Relaxed structures from a DFT study of the midpoint of the slip by 1/6[11-2] on (111) in a random fcc Al0.917Cu0.083 alloy

They can include metastable forms and reference structures, such as a clean host or a free molecule. Learned potentials proposed many of the starting structures, and made any amorphous part.

The alloy (Al66Cu6), relaxed in r2SCAN with the slip held at 50% of its length:
72
Lattice="8.3992 -4.8493 0 0 9.6986 0 -0.6999 0.4041 13.7961" pbc="T T T"
Al 0.661 6.15 1.156
Al 1.994 8.481 1.171
Al 4.886 -1.243 1.28
Al 7.696 -1.187 1.27
Al 0.698 1.239 1.306
Al 3.491 1.216 1.305
Al 6.277 1.23 1.318
Al 2.127 3.664 1.274
Al 3.516 6.046 1.281
Al 5.01 3.639 1.382
Cu 7.691 3.625 1.407
Al 6.366 5.966 1.355
Al 3.456 -0.422 3.546
Al 0.681 4.489 3.538
Al 2.081 6.87 3.538
Al 0.624 9.297 3.541
Al 7.687 -2.824 3.601
Al 6.277 -0.379 3.58
Al 2.1 2.041 3.61
Al 4.871 2.065 3.643
Al 7.654 2.101 3.552
Al 3.522 4.431 3.6
Al 4.916 6.822 3.579
Cu 6.302 4.454 3.651
Al 4.883 5.21 5.838
Al 6.296 -2.02 5.883
Al 2.102 0.432 5.852
Al 7.698 0.409 5.859
Al 4.874 0.458 5.869
Al 0.728 2.824 5.877
Cu 3.487 2.846 5.897
Al 6.285 2.856 5.868
Al 2.111 5.226 5.862
Al 7.678 5.222 5.855
Al 0.681 7.683 5.889
Al 3.484 7.675 5.853
Al 4.908 -1.199 8.149
Al 3.488 1.245 8.127
Al 4.91 3.632 8.123
Cu 7.687 3.624 8.128
Al 6.315 6.01 8.146
Al 3.511 6.071 8.145
Al 7.73 -1.216 8.181
Al 0.663 1.152 8.151
Al 6.324 1.26 8.151
Al 2.103 3.641 8.15
Al 0.686 6.066 8.18
Al 2.051 8.48 8.162
Al 3.512 -0.4 10.42
Al 6.36 -0.399 10.431
Al 2.083 2.042 10.426
Al 7.723 2.028 10.424
Cu 0.711 4.436 10.387
Al 3.467 4.439 10.437
Al 6.314 4.429 10.435
Al 2.075 6.832 10.44
Al 4.905 6.856 10.444
Al 0.679 9.264 10.439
Al 7.722 -2.825 10.467
Al 4.913 2.029 10.462
Al -0.642 5.239 12.648
Cu 0.712 7.676 12.573
Al 2.121 0.402 12.691
Al 4.95 0.396 12.735
Al 0.723 2.834 12.702
Al 2.062 5.283 12.693
Al 3.431 7.68 12.71
Al 6.299 -2.071 12.754
Al 3.542 2.844 12.771
Al 6.411 2.832 12.822
Al 4.893 5.244 12.751
Al 7.738 5.166 12.829

The alloy (Al66Cu6), relaxed in r2SCAN with the slip held at 50% of its length:
72
Lattice="8.3992 -4.8493 0 0 9.6986 0 0 -0.8082 13.8133" pbc="T T T"
Al 2.714 -1.621 1.093
Cu 8.384 3.239 1.128
Al 1.343 5.756 1.148
Al 7.046 -4.08 1.178
Al 5.599 -1.631 1.16
Al 1.387 0.775 1.235
Al 4.191 0.791 1.228
Al 7.012 0.811 1.209
Al 0.018 3.248 1.177
Al 2.807 3.253 1.215
Al 4.202 5.66 1.191
Al 5.712 3.23 1.329
Al 1.305 8.104 3.441
Al 4.163 -1.613 3.494
Al 6.973 -1.589 3.547
Al 5.622 5.594 3.538
Al 2.767 5.66 3.549
Al 8.367 -4.055 3.588
Al 2.812 0.837 3.615
Al 5.61 0.898 3.589
Al 8.366 0.869 3.587
Al 1.367 3.24 3.571
Al 4.198 3.22 3.611
Cu 7.018 3.232 3.676
Al 2.797 -0.794 5.818
Al 5.572 -0.746 5.831
Al 5.584 4.002 5.83
Al 8.384 4.005 5.837
Al 4.191 6.467 5.829
Al 6.994 -3.224 5.862
Al 8.391 -0.806 5.861
Al 1.424 1.602 5.879
Cu 4.198 1.629 5.895
Al 6.985 1.645 5.875
Al 2.805 4.016 5.87
Al 1.381 6.476 5.892
Al 5.608 -2.405 8.132
Al 1.367 -0.07 8.141
Al 4.185 0.029 8.103
Al 7.02 0.048 8.143
Al 2.801 2.428 8.146
Al 5.606 2.421 8.114
Al 7.021 4.801 8.128
Al 4.207 4.866 8.14
Al 0.029 2.423 8.171
Cu 8.393 2.407 8.157
Al 1.385 4.855 8.176
Al 2.757 7.265 8.151
Al 4.204 -1.613 10.411
Al 7.057 -1.604 10.422
Al 0.028 0.825 10.44
Al 2.782 0.827 10.415
Al 5.604 0.813 10.439
Cu 1.415 3.231 10.408
Al 4.165 3.226 10.433
Al 7.02 3.215 10.405
Al 5.608 5.644 10.426
Al 0.026 5.659 10.433
Al 1.387 8.042 10.442
Al 2.769 5.617 10.453
Al 7.012 -3.262 12.714
Al 2.804 -0.809 12.698
Al 5.633 -0.806 12.717
Al 1.416 1.623 12.694
Al 0.047 4.043 12.669
Al 5.605 4.023 12.722
Al 2.77 4.056 12.706
Cu 1.401 6.447 12.655
Al 4.152 6.459 12.695
Al 0.054 8.817 12.749
Al 4.247 1.619 12.767
Al 7.099 1.616 12.777

The alloy (Al66Cu6), relaxed in r2SCAN with the slip held at 50% of its length:
72
Lattice="8.3992 -4.8493 0 0 9.6986 0 0.6999 0.4041 13.8049" pbc="T T T"
Cu 8.414 3.237 1.141
Al 1.36 5.737 1.104
Al 2.699 8.09 1.137
Al 5.583 -1.625 1.185
Al 8.404 -1.617 1.188
Al 1.4 0.807 1.177
Al 4.211 0.822 1.196
Al 6.995 0.81 1.19
Al 2.827 3.26 1.186
Al 7.049 5.578 1.213
Al 4.187 5.652 1.2
Al 5.684 3.227 1.265
Al 8.365 1.686 3.366
Cu 6.998 4.046 3.377
Al 5.603 6.458 3.438
Al 1.28 8.883 3.443
Al 8.358 -3.264 3.506
Al 4.149 -0.797 3.461
Al 6.989 -0.772 3.504
Al 2.763 1.608 3.455
Al 1.403 4.055 3.452
Al 2.784 6.472 3.488
Al 5.601 1.69 3.609
Al 4.275 4.031 3.591
Al 7.632 2.848 5.714
Al 6.264 5.175 5.721
Al 4.883 -2.022 5.818
Al 3.542 0.465 5.828
Al 2.157 2.833 5.837
Al 0.688 5.266 5.798
Al 7.71 -2.042 5.856
Al 0.706 0.375 5.886
Al 6.296 0.424 5.891
Al 3.488 5.254 5.884
Al 2.05 7.708 5.875
Cu 4.89 2.84 5.98
Al 7.709 -3.692 8.123
Al 3.449 -1.219 8.129
Al 6.311 -1.208 8.132
Al 2.065 1.153 8.138
Al 4.887 1.236 8.13
Al 7.737 1.275 8.112
Al 0.732 3.643 8.141
Al 3.493 3.642 8.148
Al 6.324 3.631 8.067
Al 4.915 6.071 8.114
Al 2.08 6.072 8.173
Cu 0.679 8.463 8.202
Al 6.304 -2.845 10.423
Al 2.086 -0.446 10.426
Al 4.905 -0.406 10.403
Al 7.762 -0.391 10.401
Al 0.719 2.038 10.424
Al 3.477 2.039 10.413
Al 6.309 2.024 10.413
Al 4.872 4.439 10.401
Al 7.712 4.423 10.403
Cu 2.111 4.455 10.415
Al 3.474 6.834 10.437
Al 0.73 6.869 10.434
Al 7.706 -2.055 12.719
Al 4.844 -2.029 12.709
Al 0.751 0.333 12.732
Al 3.507 0.394 12.69
Al 6.331 0.404 12.694
Al 2.114 2.842 12.68
Al 4.945 2.829 12.716
Al 6.306 5.236 12.722
Al 0.743 5.255 12.662
Al 3.475 5.265 12.675
Cu 2.111 7.672 12.652
Al 7.807 2.829 12.76

The alloy (Al66Cu6), relaxed in r2SCAN with the slip held at 50% of its length:
72
Lattice="8.3992 -4.8493 0 0 9.6986 0 -0.6999 0.4041 13.8027" pbc="T T T"
Al 1.349 5.741 1.118
Al 2.699 8.087 1.124
Al 5.59 -1.628 1.17
Al 1.4 0.81 1.175
Al 4.204 0.82 1.191
Al 7.006 0.816 1.176
Al 0.002 3.234 1.181
Al 5.703 3.234 1.237
Al 2.804 3.257 1.174
Al 7.061 5.575 1.228
Al 4.204 5.659 1.16
Cu -0.007 8.069 1.159
Al 4.164 -0.823 3.438
Al 5.625 6.436 3.443
Al 2.787 6.454 3.437
Al -0.066 6.559 3.426
Al 1.295 8.888 3.407
Al 6.983 -0.775 3.485
Al -0.006 1.603 3.519
Al 2.799 1.624 3.485
Al 5.597 1.665 3.512
Al 4.223 4.027 3.451
Al 1.372 4.075 3.46
Cu 6.997 4.061 3.489
Cu 4.196 2.435 5.632
Al 2.769 -0.016 5.706
Al 5.597 4.837 5.658
Al 1.404 7.24 5.72
Al 4.202 7.267 5.723
Al 7 -2.388 5.787
Al 5.538 0.093 5.778
Al 1.455 2.413 5.801
Al 6.957 2.481 5.831
Al 2.84 4.781 5.756
Al -0.011 4.875 5.785
Al -0.041 9.652 5.819
Al 3.502 1.258 7.997
Al 4.933 3.599 7.98
Al 4.911 -1.226 8.096
Al 0.681 1.185 8.145
Al 6.337 5.975 8.078
Al 3.496 6.068 8.098
Al 2.038 8.487 8.097
Al 7.715 -1.203 8.174
Al 6.328 1.23 8.162
Cu 7.711 3.602 8.227
Al 2.059 3.688 8.179
Al 0.669 6.103 8.159
Al 7.715 -2.819 10.425
Al 3.5 -0.396 10.352
Al 6.35 -0.4 10.414
Al 2.089 2.04 10.399
Al 4.897 2.027 10.388
Al 7.739 2.014 10.438
Al 3.484 4.442 10.4
Al 6.31 4.418 10.364
Cu 0.707 4.456 10.437
Al 2.078 6.838 10.428
Al 4.906 6.854 10.39
Al 0.689 9.256 10.422
Al 6.307 -2.063 12.712
Al 2.105 0.393 12.671
Al 4.927 0.405 12.68
Al 7.742 0.401 12.662
Al 0.713 2.836 12.663
Al 3.546 2.832 12.718
Al 6.403 2.826 12.731
Al 4.912 5.24 12.695
Al 7.746 5.173 12.733
Al 2.074 5.272 12.668
Cu 0.712 7.683 12.67
Al 3.453 7.677 12.676

The alloy (Al66Cu6), relaxed in r2SCAN with the slip held at 50% of its length:
72
Lattice="8.3992 -4.8493 0 0 9.6986 0 0 -0.8082 13.8067" pbc="T T T"
Al 2.7 -1.607 1.106
Al 1.355 5.749 1.106
Al 7.063 -4.131 1.212
Al 5.586 -1.636 1.162
Al 1.399 0.809 1.156
Al 4.191 0.816 1.166
Al 7.001 0.818 1.166
Al 0.007 3.235 1.164
Al 5.698 3.235 1.228
Cu 8.392 3.227 1.188
Al 2.815 3.26 1.164
Al 4.207 5.655 1.156
Al 5.629 -3.279 3.449
Al 1.308 -0.802 3.396
Al 4.163 -0.82 3.43
Al 8.344 1.702 3.407
Al 1.38 4.08 3.439
Al 2.793 6.46 3.436
Al 8.392 -3.224 3.474
Al 6.983 -0.785 3.465
Al 2.794 1.64 3.478
Al 5.573 1.651 3.487
Al 4.226 4.024 3.477
Cu 6.984 4.053 3.478
Al 8.363 -4.872 5.698
Al 4.199 -2.43 5.727
Al 2.805 0.035 5.706
Al 8.396 0.001 5.75
Cu 4.186 2.424 5.742
Al 6.972 2.455 5.704
Al 5.574 4.822 5.709
Al 1.381 7.281 5.718
Al 7.009 -2.422 5.786
Al 5.587 0.058 5.755
Al 1.425 2.418 5.787
Al 2.809 4.805 5.764
Cu 8.379 3.228 7.833
Al 5.56 3.219 7.944
Al 7.019 -4.142 8.041
Al 2.802 -1.606 7.971
Al 5.642 -1.598 8.049
Al 1.352 0.693 8.011
Al 4.191 0.83 8.004
Al 1.378 5.744 8.034
Al 4.2 5.667 8.047
Al 7.051 0.889 8.057
Al 0.047 3.221 8.145
Al 2.759 3.224 8.116
Al 7.05 3.231 10.25
Al 1.361 8.057 10.286
Al 4.178 -1.621 10.359
Al 7.018 -1.625 10.446
Al 5.619 0.808 10.403
Al 0.032 0.865 10.406
Al 2.776 0.865 10.358
Al 4.205 3.233 10.399
Al 0.047 5.589 10.448
Al 2.755 5.605 10.404
Al 5.607 5.658 10.41
Cu 1.415 3.218 10.523
Al 2.785 -0.825 12.626
Al 7.007 -3.277 12.716
Al 5.615 -0.811 12.686
Al 1.42 1.62 12.671
Al 4.25 1.616 12.701
Al 7.117 1.622 12.731
Al 0.037 4.036 12.678
Al 5.632 4.019 12.676
Al 2.776 4.062 12.67
Cu 1.409 6.488 12.671
Al 4.14 6.459 12.672
Al 0.052 8.815 12.691

The alloy (Al66Cu6), relaxed in r2SCAN with the slip held at 50% of its length:
72
Lattice="8.3992 -4.8493 0 0 9.6986 0 0.6999 0.4041 13.8062" pbc="T T T"
Al 8.41 -1.596 1.1
Al 1.412 0.838 1.144
Al 7.003 0.814 1.12
Al 1.342 5.735 1.098
Al 2.7 8.098 1.11
Al 5.58 -1.629 1.155
Al 4.198 0.815 1.153
Al 2.813 3.245 1.158
Al 5.704 3.226 1.217
Cu 8.382 3.2 1.185
Al 7.055 5.573 1.233
Al 4.214 5.658 1.174
Al 4.161 -0.819 3.425
Al 6.982 -0.782 3.428
Al 8.339 1.703 3.398
Al 1.379 4.076 3.422
Al 2.778 6.469 3.425
Al 1.303 8.9 3.381
Al 8.393 -3.224 3.452
Al 2.806 1.631 3.475
Al 5.579 1.65 3.474
Al 4.234 4.021 3.461
Cu 6.997 4.048 3.493
Al 5.62 6.423 3.456
Al 6.999 -2.421 5.74
Al 2.798 0.018 5.718
Al 5.578 0.049 5.716
Al 8.402 0.006 5.719
Cu 4.188 2.433 5.724
Al 6.977 2.457 5.715
Al 2.817 4.821 5.728
Al 5.582 4.814 5.712
Al 8.374 4.823 5.706
Al 1.379 7.287 5.739
Al 4.185 7.274 5.739
Al 1.428 2.409 5.752
Cu 8.395 3.234 7.935
Al 5.618 -1.602 8.017
Al 8.429 -1.627 8.04
Al 1.354 0.722 8.029
Al 4.189 0.837 7.959
Al 7.017 0.851 7.984
Al 2.809 3.239 8
Al 5.608 3.235 7.984
Al 7.018 5.615 8.017
Al 1.398 5.664 8.025
Al 4.203 5.679 8.049
Al 2.741 8.07 8.062
Al 2.795 1.61 10.234
Al 8.378 1.65 10.194
Cu 1.401 4.037 10.162
Al 4.235 -0.817 10.267
Al 7.096 -0.793 10.315
Al 5.586 1.615 10.277
Al 4.135 4.035 10.332
Al 7.013 4.026 10.282
Al 5.617 6.453 10.329
Al 8.454 -3.211 10.372
Al 2.739 6.429 10.423
Al 1.413 8.848 10.426
Al 2.086 2.844 12.542
Al 0.757 5.252 12.498
Al 3.477 0.384 12.613
Al 6.315 0.406 12.649
Al 7.673 -2.056 12.716
Al 4.83 -2.02 12.669
Al 4.95 2.827 12.678
Al 7.837 2.82 12.671
Al 6.327 5.232 12.699
Al 3.524 5.271 12.734
Al 0.738 0.338 12.783
Cu 2.124 7.676 12.759
